Relaxed point defects in YNaS4Zn2 (P-3m1)

Each is one defect in a periodic cell, named by the atoms that it adds and removes. Nearby atoms may have rearranged, and its site needn't be the most stable one. Unless it was free, the lattice is the bulk crystal's, which may come from another functional.

S in place of one Na atom (Na6S29Y7Zn14, charge +2, atomic moments summing to 0.7 μB), loosely relaxed in r2SCAN+rVV10:
56
Lattice="-7.7325 -6.6966 0 -9.6657 3.3483 0 0 0 -13.0069" pbc="T T T"
Y -11.572 -0.004 -13.005
Y -3.867 -0.009 -12.986
Y -5.79 -3.353 -12.944
S -11.556 -4.466 -11.5
S -7.754 -4.492 -11.465
S -13.491 -1.128 -11.494
S -9.642 -1.124 -11.532
S -5.809 -1.099 -11.493
S -1.915 -1.106 -11.491
S -7.702 2.232 -11.504
Zn -12.195 -4.159 -9.396
Zn -9.609 -1.253 -9.252
Zn -7.456 -4.455 -9.204
Zn -1.898 -1.421 -9.246
Zn -13.514 -1.094 -9.197
Zn -5.801 -1.143 -9.208
Zn -7.797 2.193 -9.197
S -15.347 -2.288 -8.36
S -9.63 0.952 -8.407
S -7.696 -2.3 -8.337
S -11.584 -2.243 -8.342
S -3.874 -2.236 -8.336
S -5.838 1.084 -8.338
S -9.323 -5.9 -7.989
Na -13.552 -3.36 -6.491
Na -5.791 -3.405 -6.524
Na -9.641 -3.303 -6.507
Na -11.63 -0.02 -6.504
Na -7.773 0.008 -6.512
Na -3.981 0.013 -6.506
S -0.427 -0.007 -6.499
S -1.604 -0.813 -5.011
S -11.572 -4.409 -4.683
S -13.557 -1.12 -4.668
S -9.696 -1.058 -4.679
S -5.809 -1.073 -4.674
S -7.622 2.234 -4.662
S -7.68 -4.339 -4.613
Zn -9.625 -5.272 -3.765
Zn -15.494 -2.282 -3.821
Zn -11.605 -2.184 -3.807
Zn -7.773 -2.114 -3.815
Zn -9.43 1.1 -3.814
Zn -5.727 1.157 -3.789
Zn -4.46 -2.549 -3.605
S -9.662 -5.615 -1.524
S -15.463 -2.203 -1.513
S -11.575 -2.222 -1.523
S -7.687 -2.238 -1.521
S -3.842 -2.225 -1.498
S -9.678 1.139 -1.547
S -5.765 1.109 -1.506
Y -17.372 -3.354 -0.001
Y -13.519 -3.339 -0.038
Y -9.633 -3.344 -0.036
Y -7.726 0.009 -0.031

S in place of one Y atom (Na7S29Y6Zn14, charge -1), loosely relaxed in r2SCAN+rVV10:
56
Lattice="-7.7325 -6.6966 0 -9.6657 3.3483 0 0 0 -13.0069" pbc="T T T"
S -7.817 -6.634 -11.574
S -11.583 -4.453 -11.566
S -9.673 -1.164 -11.557
S -5.744 -1.191 -11.568
S -13.505 -1.072 -11.536
S -7.903 -4.482 -11.417
S -1.951 -0.967 -11.406
S -7.44 2.005 -11.391
Zn -11.617 -4.466 -9.256
Zn -5.797 -1.095 -9.265
Zn -13.533 -1.122 -9.232
Zn -9.684 -1.117 -9.248
Zn -7.699 2.209 -9.152
Zn -7.752 -4.435 -9.1
Zn -1.962 -1.12 -9.081
S -15.466 -2.227 -8.371
S -11.604 -2.233 -8.388
S -7.735 -2.191 -8.369
S -3.892 -2.244 -8.352
S -9.664 1.11 -8.363
S -9.687 -5.564 -8.324
S -5.75 1.091 -8.311
Na -5.8 -3.353 -6.505
Na -13.545 -3.347 -6.508
Na -9.686 -3.341 -6.504
Na -11.599 -0.009 -6.507
Na -7.744 0.002 -6.501
Na -3.875 0.001 -6.488
Na -9.669 3.339 -6.488
S -11.62 -4.457 -4.7
S -7.745 -4.477 -4.701
S -13.546 -1.114 -4.695
S -9.674 -1.121 -4.686
S -5.814 -1.121 -4.686
S -1.942 -1.122 -4.69
S -7.76 2.235 -4.693
Zn -7.743 -2.258 -3.868
Zn -11.614 -2.228 -3.865
Zn -3.86 -2.227 -3.858
Zn -5.83 1.135 -3.881
Zn -9.686 -5.574 -3.791
Zn -15.471 -2.228 -3.761
Zn -9.679 1.113 -3.756
S -11.659 -2.181 -1.555
S -7.723 -2.24 -1.56
S -5.831 1.13 -1.579
S -9.628 -5.621 -1.537
S -15.543 -2.274 -1.506
S -3.89 -2.247 -1.546
S -9.659 1.179 -1.5
Y -9.722 -3.396 -0.191
Y -3.864 0.056 -0.153
Y -5.828 -3.435 -0.097
Y -7.778 0.024 -0.075
Y -11.531 0.076 -0.095
Y -13.641 -3.331 -0.048

S in place of one Y atom (Na7S29Y6Zn14, charge -3), loosely relaxed in r2SCAN+rVV10:
56
Lattice="-7.7325 -6.6966 0 -9.6657 3.3483 0 0 0 -13.0069" pbc="T T T"
S -7.737 -5.351 -12.407
S -5.784 -1.104 -11.573
S -11.57 -4.496 -11.523
S -13.536 -1.17 -11.529
S -1.995 -1.204 -11.471
S -9.719 -1.127 -11.538
S -7.645 2.175 -11.463
S -7.741 -3.843 -11.016
Zn -1.964 -1.197 -9.253
Zn -9.66 -1.129 -9.255
Zn -5.797 -1.14 -9.294
Zn -11.596 -4.508 -9.244
Zn -13.55 -1.143 -9.249
Zn -7.697 2.151 -9.243
Zn -7.736 -4.528 -8.869
S -11.595 -2.261 -8.392
S -9.696 -5.645 -8.284
S -15.433 -2.292 -8.282
S -3.906 -2.281 -8.341
S -9.663 1.084 -8.348
S -5.759 1.063 -8.331
S -7.732 -2.173 -8.242
Na -13.519 -3.388 -6.537
Na -9.711 -3.342 -6.503
Na -5.765 -3.341 -6.491
Na -3.881 -0.059 -6.501
Na -11.579 -0.031 -6.548
Na -7.73 -0.009 -6.49
Na -9.669 3.255 -6.494
S -11.654 -4.466 -4.77
S -7.729 -4.487 -4.756
S -13.474 -1.124 -4.777
S -9.664 -1.16 -4.697
S -1.934 -1.174 -4.737
S -5.793 -1.147 -4.672
S -7.739 2.179 -4.734
Zn -9.698 -5.605 -3.906
Zn -15.415 -2.256 -3.901
Zn -11.604 -2.264 -3.788
Zn -7.736 -2.276 -3.825
Zn -3.839 -2.269 -3.819
Zn -9.667 1.068 -3.757
Zn -5.805 1.112 -3.818
S -9.85 -5.608 -1.71
S -15.264 -2.251 -1.699
S -11.545 -2.265 -1.51
S -3.919 -2.29 -1.543
S -7.722 -2.211 -1.538
S -5.812 1.059 -1.537
S -9.694 1.174 -1.531
Y -13.601 -3.383 -0.055
Y -11.564 0.056 -0.056
Y -9.579 -3.513 -0.049
Y -5.895 -3.511 -0.019
Y -3.762 -0.046 -0.041
Y -7.804 0.086 -0.016

S in place of one Y atom (Na7S29Y6Zn14, charge -5), loosely relaxed in r2SCAN+rVV10:
56
Lattice="-7.7325 -6.6966 0 -9.6657 3.3483 0 0 0 -13.0069" pbc="T T T"
Y -7.77 -0.092 -12.984
Y -6.069 -3.898 -12.898
Y -13.846 -3.524 -12.821
S -16.325 -3.149 -12.114
S -5.69 -1.487 -11.652
S -9.82 -1.041 -11.555
S -11.618 -4.536 -11.489
S -13.43 -1.19 -11.512
S -2.003 -1.149 -11.495
S -8.124 -3.939 -11.247
S -6.999 1.243 -10.835
Zn -8.416 2.795 -9.982
Zn -6.11 -0.584 -9.543
Zn -2.072 -1.125 -9.252
Zn -9.707 -0.99 -9.264
Zn -11.577 -4.51 -9.174
Zn -13.531 -1.027 -9.239
Zn -7.763 -4.263 -9.095
S -11.582 -2.2 -8.386
S -15.513 -2.13 -8.403
S -9.716 1.255 -8.435
S -9.602 -5.539 -8.287
S -3.881 -2.243 -8.314
S -7.773 -1.984 -8.307
S -5.455 1.043 -7.977
Na -17.369 -3.338 -6.572
Na -13.551 -3.335 -6.646
Na -5.819 -3.191 -6.606
Na -11.566 0.051 -6.618
Na -7.678 0.153 -6.612
Na -9.712 -3.297 -6.548
Na -3.698 -0.103 -6.425
S -13.454 -1.072 -4.859
S -7.739 -4.45 -4.763
S -7.726 2.221 -4.764
S -11.604 -4.446 -4.654
S -9.662 -1.148 -4.697
S -5.806 -1.121 -4.639
S -1.9 -1.13 -4.643
Zn -15.391 -2.169 -3.967
Zn -3.851 -2.263 -3.785
Zn -11.623 -2.217 -3.763
Zn -7.729 -2.25 -3.785
Zn -9.623 1.092 -3.778
Zn -5.813 1.144 -3.8
Zn -9.66 -5.55 -3.736
S -15.268 -2.304 -1.797
S -9.628 0.981 -1.557
S -9.651 -5.629 -1.509
S -7.752 -2.366 -1.506
S -11.757 -2.269 -1.489
S -4.022 -2.325 -1.533
S -5.836 1.036 -1.504
Y -9.799 -3.404 -0.06
Y -11.635 0.093 -0.098
Y -3.814 -0.086 -0.021

S in place of one Y atom (Na7S29Y6Zn14, charge -2, atomic moments summing to 0.7 μB), loosely relaxed in r2SCAN+rVV10:
56
Lattice="-7.7325 -6.6966 0 -9.6657 3.3483 0 0 0 -13.0069" pbc="T T T"
Y -13.581 -3.374 -12.982
Y -3.797 -0.049 -12.971
S -7.728 -5.408 -12.684
S -5.822 -1.129 -11.55
S -11.529 -4.463 -11.513
S -13.57 -1.109 -11.524
S -9.693 -1.137 -11.541
S -1.951 -1.137 -11.456
S -7.683 2.232 -11.451
S -7.739 -4.057 -11.143
Zn -5.792 -1.166 -9.262
Zn -11.592 -4.514 -9.222
Zn -13.552 -1.15 -9.235
Zn -1.959 -1.205 -9.231
Zn -9.667 -1.145 -9.247
Zn -7.695 2.144 -9.225
Zn -7.732 -4.581 -8.914
S -11.601 -2.268 -8.385
S -9.695 -5.655 -8.277
S -15.429 -2.304 -8.278
S -3.896 -2.29 -8.334
S -7.736 -2.243 -8.308
S -5.759 1.047 -8.334
S -9.656 1.063 -8.347
Na -13.515 -3.406 -6.517
Na -9.708 -3.36 -6.508
Na -5.769 -3.356 -6.496
Na -3.878 -0.063 -6.498
Na -11.583 -0.039 -6.538
Na -7.736 -0.032 -6.505
Na -9.668 3.236 -6.495
S -11.635 -4.484 -4.72
S -7.734 -4.5 -4.731
S -9.67 -1.162 -4.691
S -1.934 -1.182 -4.718
S -13.495 -1.138 -4.732
S -5.795 -1.145 -4.67
S -7.74 2.171 -4.706
Zn -9.677 -5.631 -3.914
Zn -15.445 -2.274 -3.91
Zn -11.596 -2.268 -3.794
Zn -7.735 -2.27 -3.849
Zn -3.852 -2.266 -3.823
Zn -5.81 1.101 -3.797
Zn -9.668 1.058 -3.74
S -9.881 -5.572 -1.687
S -15.242 -2.217 -1.681
S -7.726 -2.158 -1.559
S -11.589 -2.222 -1.505
S -3.899 -2.241 -1.536
S -5.783 1.096 -1.51
S -9.689 1.235 -1.51
Y -9.601 -3.431 -0.111
Y -5.863 -3.427 -0.09
Y -11.562 0.101 -0.023
Y -7.794 0.136 -0.01

S in place of one Y atom (Na7S29Y6Zn14, charge -4, atomic moments summing to 0.7 μB), loosely relaxed in r2SCAN+rVV10:
56
Lattice="-7.7325 -6.6966 0 -9.6657 3.3483 0 0 0 -13.0069" pbc="T T T"
Y -5.94 -3.764 -12.965
Y -13.877 -3.506 -12.809
S -16.44 -3.02 -11.885
S -5.682 -1.44 -11.628
S -9.741 -1.154 -11.565
S -11.608 -4.522 -11.52
S -13.414 -1.196 -11.503
S -2.005 -1.173 -11.487
S -8.01 -4.104 -11.337
S -7.09 1.341 -10.956
Zn -8.437 2.775 -9.798
Zn -6.159 -0.559 -9.564
Zn -9.73 -1 -9.271
Zn -11.571 -4.491 -9.207
Zn -2.087 -1.129 -9.245
Zn -13.526 -1.023 -9.225
Zn -7.758 -4.253 -9.108
S -11.583 -2.203 -8.387
S -15.512 -2.111 -8.365
S -7.77 -1.993 -8.366
S -9.715 1.243 -8.422
S -9.603 -5.529 -8.326
S -3.872 -2.25 -8.29
S -5.503 1.064 -8.067
Na -13.552 -3.342 -6.622
Na -5.816 -3.197 -6.588
Na -11.587 0.036 -6.586
Na -7.676 0.137 -6.599
Na -7.719 -6.68 -6.547
Na -9.71 -3.299 -6.547
Na -3.736 -0.083 -6.461
S -7.739 -4.454 -4.762
S -13.477 -1.089 -4.81
S -11.606 -4.45 -4.672
S -9.666 -1.139 -4.689
S -1.906 -1.134 -4.654
S -7.728 2.223 -4.748
S -5.801 -1.112 -4.642
Zn -15.397 -2.181 -3.92
Zn -9.66 -5.558 -3.768
Zn -3.852 -2.258 -3.8
Zn -11.622 -2.227 -3.767
Zn -7.729 -2.249 -3.827
Zn -9.625 1.102 -3.767
Zn -5.811 1.151 -3.799
S -15.355 -2.331 -1.729
S -9.637 -5.661 -1.533
S -7.733 -2.388 -1.541
S -11.775 -2.276 -1.487
S -3.976 -2.332 -1.531
S -9.597 1.018 -1.53
S -5.818 1.057 -1.501
Y -9.796 -3.441 -0.135
Y -11.586 0.078 -0.065
Y -7.744 -0.14 -0.037
Y -3.792 -0.082 -0.028

S in place of one Zn atom (Na7S29Y7Zn13, charge +1, atomic moments summing to 0.7 μB), loosely relaxed in r2SCAN+rVV10:
56
Lattice="-7.7325 -6.6966 0 -9.6657 3.3483 0 0 0 -13.0069" pbc="T T T"
Y -9.673 -3.343 -12.989
Y -7.692 -0.055 -13.002
Y -11.547 -0.005 -12.972
Y -3.825 -0.003 -12.964
S -7.57 -4.56 -11.508
S -11.575 -4.463 -11.47
S -5.771 -1.174 -11.486
S -13.517 -1.126 -11.542
S -9.627 -1.146 -11.451
S -1.867 -1.098 -11.481
S -7.729 2.202 -11.544
S -7.448 -4.67 -9.435
Zn -13.346 -0.948 -9.282
Zn -7.811 2.024 -9.271
Zn -11.65 -4.435 -9.16
Zn -5.876 -1.067 -9.165
Zn -2.034 -1.029 -9.164
Zn -9.686 -1.061 -9.129
S -15.449 -2.247 -8.682
S -11.641 -2.191 -8.331
S -3.938 -2.212 -8.343
S -9.758 1.192 -8.343
S -5.858 1.185 -8.344
S -9.921 -5.627 -8.18
S -7.777 -1.989 -8.2
Na -9.652 -3.341 -6.523
Na -5.863 -3.262 -6.499
Na -11.638 0.025 -6.479
Na -0.117 0.012 -6.498
Na -13.431 -3.389 -6.416
Na -3.975 -0.024 -6.416
Na -7.769 0.098 -6.436
S -7.742 -4.466 -4.665
S -13.54 -1.114 -4.661
S -9.686 -1.12 -4.651
S -7.741 2.253 -4.654
S -11.605 -4.466 -4.603
S -5.824 -1.12 -4.603
S -1.943 -1.11 -4.633
Zn -15.473 -2.213 -3.85
Zn -9.679 1.117 -3.85
Zn -9.664 -5.571 -3.812
Zn -11.601 -2.224 -3.81
Zn -7.764 -2.232 -3.828
Zn -3.874 -2.227 -3.833
Zn -5.813 1.124 -3.799
S -9.627 -5.566 -1.481
S -7.721 -2.293 -1.497
S -15.439 -2.248 -1.532
S -11.567 -2.239 -1.486
S -3.766 -2.206 -1.519
S -9.623 1.03 -1.535
S -5.765 1.078 -1.49
Y -5.685 -3.323 -0.115
Y -9.632 3.24 -0.117
Y -13.511 -3.379 -0.018

Na in place of one S atom (Na8S27Y7Zn14, charge +1), loosely relaxed in r2SCAN+rVV10:
56
Lattice="-7.7325 -6.6966 0 -9.6657 3.3483 0 0 0 -13.0069" pbc="T T T"
Y -7.728 0.029 -12.983
Y -9.708 -3.319 -12.931
Y -3.875 -0.011 -12.948
S -7.73 -4.46 -11.536
S -11.649 -4.445 -11.517
S -13.509 -1.131 -11.549
S -9.662 -1.086 -11.495
S -5.81 -1.143 -11.506
S -1.909 -1.11 -11.509
S -7.696 2.258 -11.53
Zn -11.579 -4.472 -9.208
Zn -7.717 -4.476 -9.209
Zn -13.522 -1.131 -9.233
Zn -9.65 -1.124 -9.181
Zn -5.788 -1.14 -9.192
Zn -1.916 -1.134 -9.197
Zn -7.72 2.224 -9.214
S -9.643 -5.585 -8.38
S -7.719 -2.253 -8.355
S -15.453 -2.236 -8.402
S -11.585 -2.241 -8.384
S -3.852 -2.248 -8.389
S -9.643 1.117 -8.377
S -5.78 1.106 -8.4
Na -13.545 -3.378 -6.591
Na -9.676 -3.338 -6.572
Na -11.601 -0.029 -6.596
Na -7.698 -0.003 -6.614
Na -3.843 0 -6.62
Na -5.76 -3.402 -6.498
Na -17.37 -3.342 -6.497
S -11.562 -4.485 -4.703
S -13.428 -1.192 -4.732
S -1.956 -1.211 -4.712
S -9.641 -1.11 -4.701
S -5.662 -1.129 -4.708
S -7.677 2.097 -4.737
Zn -15.56 -2.252 -4.19
Zn -5.769 1.117 -3.856
Zn -3.844 -2.414 -3.821
Zn -11.553 -2.237 -3.822
Zn -9.641 1.158 -3.847
Zn -7.642 -1.456 -3.676
Zn -2.508 0.69 -3.66
Na -7.948 -4.313 -3.099
S -15.501 -2.204 -1.626
S -9.687 -5.572 -1.511
S -11.551 -2.225 -1.538
S -7.739 -2.204 -1.528
S -3.851 -2.203 -1.534
S -9.644 1.12 -1.549
S -5.773 1.074 -1.547
Y -13.549 -3.328 -0.122
Y -17.363 -3.359 -0.018
Y -5.762 -3.372 -0.025
Y -11.585 0.018 -0.025

Na in place of one S atom (Na8S27Y7Zn14, charge +3), loosely relaxed in r2SCAN+rVV10:
56
Lattice="-7.7325 -6.6966 0 -9.6657 3.3483 0 0 0 -13.0069" pbc="T T T"
Y -13.524 -3.359 -12.985
Y -7.731 0.009 -12.987
Y -3.876 -0.01 -12.982
Y -9.698 -3.327 -12.942
Y -5.763 -3.33 -12.945
Y -9.676 3.304 -12.939
S -11.612 -4.478 -11.511
S -7.73 -4.463 -11.54
S -13.513 -1.128 -11.534
S -9.671 -1.092 -11.529
S -5.81 -1.105 -11.514
S -1.952 -1.134 -11.524
S -7.716 2.226 -11.514
Zn -11.592 -4.468 -9.197
Zn -7.722 -4.465 -9.218
Zn -13.535 -1.115 -9.226
Zn -9.658 -1.13 -9.221
Zn -5.798 -1.115 -9.201
Zn -1.914 -1.105 -9.219
Zn -7.715 2.229 -9.201
S -9.639 -5.567 -8.375
S -15.471 -2.222 -8.38
S -11.604 -2.223 -8.418
S -7.727 -2.247 -8.376
S -3.846 -2.221 -8.425
S -9.651 1.105 -8.42
S -5.786 1.116 -8.394
Na -13.552 -3.356 -6.658
Na -9.775 -3.258 -6.687
Na -5.66 -3.29 -6.695
Na -11.598 0.004 -6.656
Na -7.71 -0.015 -6.66
Na -3.847 0.024 -6.658
Na -9.667 3.203 -6.69
S -11.61 -4.441 -4.73
S -13.484 -1.167 -4.735
S -5.778 -1.145 -4.731
S -2.004 -1.137 -4.727
S -9.669 -1.049 -4.73
S -7.748 2.2 -4.728
Zn -5.795 1.101 -3.91
Zn -3.894 -2.348 -3.817
Zn -11.505 -2.2 -3.818
Zn -9.748 1.194 -3.817
Zn -14.673 -2.712 -3.572
Zn -7.732 -1.315 -3.583
Zn -2.74 0.667 -3.571
Na -7.738 -4.466 -3.1
S -7.736 -2.258 -1.556
S -5.799 1.114 -1.593
S -9.643 -5.57 -1.549
S -11.609 -2.254 -1.545
S -15.492 -2.218 -1.55
S -3.887 -2.216 -1.55
S -9.638 1.12 -1.547
Y -11.601 0.005 -0.038

Na in place of one S atom (Na8S27Y7Zn14, charge -1), relaxed in r2SCAN+rVV10:
56
Lattice="-7.7325 -6.6966 0 -9.6657 3.3483 0 0 0 -13.0069" pbc="T T T"
Y -9.615 -3.343 -13
S -5.742 -1.101 -11.558
S -11.575 -4.488 -11.533
S -7.684 -4.461 -11.473
S -13.512 -1.097 -11.503
S -9.586 -1.091 -11.518
S -1.924 -1.101 -11.512
S -7.668 2.228 -11.503
Zn -5.739 -1.081 -9.253
Zn -11.551 -4.459 -9.235
Zn -7.668 -4.435 -9.195
Zn -13.494 -1.088 -9.21
Zn -9.605 -1.112 -9.231
Zn -1.882 -1.098 -9.224
Zn -7.649 2.24 -9.212
S -11.557 -2.211 -8.4
S -7.668 -2.202 -8.356
S -3.816 -2.2 -8.378
S -9.601 1.116 -8.404
S -9.601 -5.55 -8.331
S -15.414 -2.209 -8.336
S -5.731 1.129 -8.349
Na -9.731 -3.19 -6.599
Na -9.598 3.198 -6.648
Na -13.523 -3.314 -6.481
Na -5.664 -3.242 -6.543
Na -11.501 0.017 -6.497
Na -7.698 0.006 -6.478
Na -3.774 0.029 -6.496
S -11.597 -4.441 -4.653
S -9.542 -1.209 -4.666
S -1.825 -1.111 -4.719
S -13.438 -1.048 -4.708
S -5.697 -1.035 -4.666
S -7.813 2.384 -4.738
Na -8.838 -5.166 -3.967
Zn -7.302 -2.615 -3.873
Zn -3.737 -2.191 -3.88
Zn -9.598 1.058 -3.875
Zn -5.992 1.275 -3.916
Zn -5.901 -4.905 -3.815
Zn -11.508 -2.189 -3.833
Zn -3.539 0.389 -3.019
S -3.829 -2.348 -1.554
S -15.462 -2.238 -1.569
S -7.696 -2.221 -1.569
S -5.831 1.209 -1.594
S -9.526 -5.516 -1.467
S -11.552 -2.228 -1.525
S -9.644 1.113 -1.548
Y -7.68 0.018 -0.067
Y -3.816 -0.003 -0.139
Y -5.783 -3.363 -0.036
Y -17.359 -3.348 -0.001
Y -13.495 -3.321 -0.026
Y -11.56 0.01 -0.006

Na in place of one S atom (Na8S27Y7Zn14, charge +2, atomic moments summing to 0.3 μB), loosely relaxed in r2SCAN+rVV10:
56
Lattice="-7.7325 -6.6966 0 -9.6657 3.3483 0 0 0 -13.0069" pbc="T T T"
Y -5.766 -3.348 -12.981
Y -7.729 0.02 -12.997
Y -3.879 -0.004 -12.973
Y -9.655 3.32 -12.971
Y -9.701 -3.319 -12.942
S -11.619 -4.461 -11.514
S -7.732 -4.462 -11.537
S -13.514 -1.132 -11.538
S -9.655 -1.089 -11.512
S -5.811 -1.119 -11.511
S -1.936 -1.126 -11.514
S -7.705 2.241 -11.526
Zn -11.579 -4.472 -9.203
Zn -7.72 -4.471 -9.211
Zn -13.528 -1.127 -9.225
Zn -9.652 -1.13 -9.201
Zn -5.793 -1.126 -9.197
Zn -1.92 -1.122 -9.201
Zn -7.72 2.224 -9.211
S -9.639 -5.58 -8.376
S -15.462 -2.233 -8.391
S -11.591 -2.234 -8.397
S -7.72 -2.249 -8.369
S -3.857 -2.24 -8.398
S -9.649 1.112 -8.394
S -5.783 1.115 -8.399
Na -13.54 -3.366 -6.64
Na -5.724 -3.361 -6.587
Na -9.705 -3.308 -6.609
Na -11.599 -0.008 -6.633
Na -7.705 -0.016 -6.642
Na -3.85 0.012 -6.642
Na -9.643 3.291 -6.586
S -11.608 -4.454 -4.724
S -13.446 -1.158 -4.736
S -2.002 -1.162 -4.725
S -9.674 -1.057 -4.719
S -5.734 -1.125 -4.726
S -7.728 2.137 -4.731
Zn -5.787 1.11 -3.876
Zn -15.055 -2.504 -3.825
Zn -3.885 -2.352 -3.814
Zn -11.531 -2.222 -3.819
Zn -9.732 1.179 -3.825
Zn -7.708 -1.426 -3.653
Zn -2.62 0.71 -3.627
Na -7.812 -4.405 -3.148
S -15.486 -2.218 -1.591
S -5.788 1.097 -1.569
S -9.656 -5.569 -1.534
S -11.577 -2.239 -1.543
S -7.737 -2.236 -1.549
S -3.867 -2.215 -1.535
S -9.646 1.129 -1.545
Y -13.519 -3.352 -0.044
Y -11.587 -0.002 -0.026

Na in place of one Y atom (Na8S28Y6Zn14, charge -2), loosely relaxed in r2SCAN+rVV10:
56
Lattice="-7.7325 -6.6966 0 -9.6657 3.3483 0 0 0 -13.0069" pbc="T T T"
Y -5.834 -3.404 -13.005
Y -3.799 -0.014 -13.001
S -11.603 -4.448 -11.508
S -7.73 -4.432 -11.474
S -13.521 -1.12 -11.504
S -9.682 -1.121 -11.509
S -5.808 -1.114 -11.52
S -1.961 -1.126 -11.471
S -7.704 2.214 -11.476
Zn -11.587 -4.469 -9.209
Zn -7.731 -4.449 -9.223
Zn -13.538 -1.117 -9.207
Zn -9.663 -1.1 -9.211
Zn -5.8 -1.115 -9.225
Zn -1.941 -1.118 -9.221
Zn -7.715 2.227 -9.224
S -11.592 -2.225 -8.35
S -9.662 -5.575 -8.332
S -15.459 -2.225 -8.335
S -7.732 -2.209 -8.33
S -3.879 -2.235 -8.332
S -9.659 1.123 -8.333
S -5.777 1.113 -8.329
Na -7.73 -6.692 -6.508
Na -13.531 -3.347 -6.51
Na -9.664 -3.347 -6.51
Na -5.798 -3.349 -6.505
Na -11.599 0.006 -6.51
Na -7.736 0.004 -6.506
Na -3.86 0.001 -6.505
S -11.618 -4.458 -4.688
S -7.736 -4.464 -4.683
S -13.517 -1.11 -4.686
S -9.668 -1.135 -4.687
S -5.804 -1.118 -4.667
S -1.933 -1.116 -4.683
S -7.735 2.23 -4.684
Zn -9.672 -5.57 -3.793
Zn -15.452 -2.225 -3.796
Zn -11.598 -2.233 -3.79
Zn -7.735 -2.238 -3.808
Zn -3.855 -2.226 -3.817
Zn -9.666 1.105 -3.791
Zn -5.805 1.125 -3.809
S -9.709 -5.561 -1.541
S -15.439 -2.206 -1.545
S -11.594 -2.226 -1.492
S -7.715 -2.216 -1.512
S -3.887 -2.23 -1.525
S -9.667 1.084 -1.538
S -5.79 1.102 -1.512
Na -7.736 -6.689 -0.01
Y -9.619 -3.406 -0.012
Y -13.613 -3.344 -0.016
Y -11.574 0.073 -0.01
Y -7.765 0.065 0

Na in place of one Y atom (Na8S28Y6Zn14, charge -1, atomic moments summing to 0.7 μB), relaxed in r2SCAN+rVV10:
56
Lattice="-7.7325 -6.6966 0 -9.6657 3.3483 0 0 0 -13.0069" pbc="T T T"
Y -3.808 0 -13.005
S -11.615 -4.457 -11.496
S -7.739 -4.446 -11.477
S -13.522 -1.114 -11.498
S -9.674 -1.122 -11.501
S -5.795 -1.12 -11.512
S -1.962 -1.132 -11.467
S -7.701 2.216 -11.471
Zn -11.588 -4.468 -9.19
Zn -7.731 -4.451 -9.213
Zn -13.537 -1.115 -9.192
Zn -9.662 -1.102 -9.194
Zn -5.799 -1.116 -9.206
Zn -1.943 -1.118 -9.206
Zn -7.717 2.228 -9.208
S -11.592 -2.223 -8.357
S -9.659 -5.572 -8.34
S -15.459 -2.224 -8.343
S -7.731 -2.211 -8.337
S -3.876 -2.231 -8.334
S -9.659 1.126 -8.342
S -5.778 1.113 -8.335
Na -7.73 -6.692 -6.508
Na -5.799 -3.35 -6.506
Na -13.53 -3.348 -6.511
Na -9.665 -3.346 -6.51
Na -11.597 0.006 -6.509
Na -7.737 0.003 -6.506
Na -3.86 0.004 -6.505
S -11.618 -4.459 -4.68
S -7.737 -4.466 -4.675
S -13.52 -1.112 -4.682
S -9.668 -1.133 -4.678
S -5.803 -1.12 -4.663
S -1.936 -1.12 -4.676
S -7.738 2.229 -4.677
Zn -9.675 -5.573 -3.812
Zn -15.453 -2.224 -3.813
Zn -11.599 -2.23 -3.811
Zn -7.734 -2.238 -3.824
Zn -3.858 -2.227 -3.827
Zn -9.666 1.107 -3.804
Zn -5.808 1.123 -3.827
S -15.435 -2.211 -1.552
S -9.701 -5.557 -1.55
S -11.606 -2.221 -1.505
S -7.726 -2.224 -1.517
S -3.876 -2.23 -1.521
S -9.662 1.105 -1.54
S -5.786 1.113 -1.521
Na -7.734 -6.69 -0.009
Y -9.639 -3.396 -0.004
Y -5.833 -3.397 -0.001
Y -13.589 -3.342 -0.012
Y -11.564 0.052 -0.008
Y -7.766 0.053 -0.006

Na in place of one Zn atom (Na8S28Y7Zn13, charge -1), relaxed in r2SCAN+rVV10:
56
Lattice="-7.7325 -6.6966 0 -9.6657 3.3483 0 0 0 -13.0069" pbc="T T T"
Y -13.53 -3.353 -12.978
Y -11.597 0.002 -12.967
Y -7.734 -0.001 -12.984
Y -3.868 -0.003 -12.986
S -7.732 -4.474 -11.702
S -11.579 -4.46 -11.492
S -13.554 -1.114 -11.49
S -9.66 -1.136 -11.488
S -5.8 -1.137 -11.493
S -1.918 -1.097 -11.49
S -7.756 2.243 -11.493
Zn -11.58 -4.48 -9.151
Na -7.716 -4.463 -9.192
Zn -5.818 -1.11 -9.153
Zn -1.99 -1.083 -9.152
Zn -7.706 2.252 -9.151
Zn -13.518 -1.182 -9.15
Zn -9.616 -1.071 -9.149
S -3.885 -2.279 -8.375
S -11.535 -2.222 -8.367
S -5.787 1.118 -8.376
S -9.691 1.176 -8.373
S -9.833 -5.667 -8.194
S -15.28 -2.335 -8.185
S -7.726 -2.025 -8.194
Na -11.599 0.008 -6.552
Na -7.735 -6.678 -6.541
Na -13.443 -3.39 -6.501
Na -9.651 -3.35 -6.544
Na -5.797 -3.349 -6.544
Na -3.929 -0.055 -6.505
Na -7.742 0.098 -6.502
S -7.736 -4.465 -4.668
S -13.525 -1.106 -4.666
S -9.686 -1.118 -4.669
S -1.929 -1.133 -4.665
S -11.612 -4.464 -4.643
S -5.793 -1.114 -4.643
S -7.737 2.221 -4.639
Zn -9.671 -5.588 -3.863
Zn -15.453 -2.229 -3.862
Zn -7.741 -2.218 -3.864
Zn -11.604 -2.226 -3.818
Zn -3.858 -2.229 -3.821
Zn -9.673 1.107 -3.82
Zn -5.8 1.115 -3.799
S -9.701 -5.6 -1.557
S -15.432 -2.258 -1.554
S -7.732 -2.193 -1.558
S -11.625 -2.212 -1.51
S -3.832 -2.22 -1.514
S -9.671 1.083 -1.514
S -5.801 1.117 -1.49
Y -9.658 -3.35 -0.059
Y -5.804 -3.35 -0.064
Y -0.005 0 -0.066
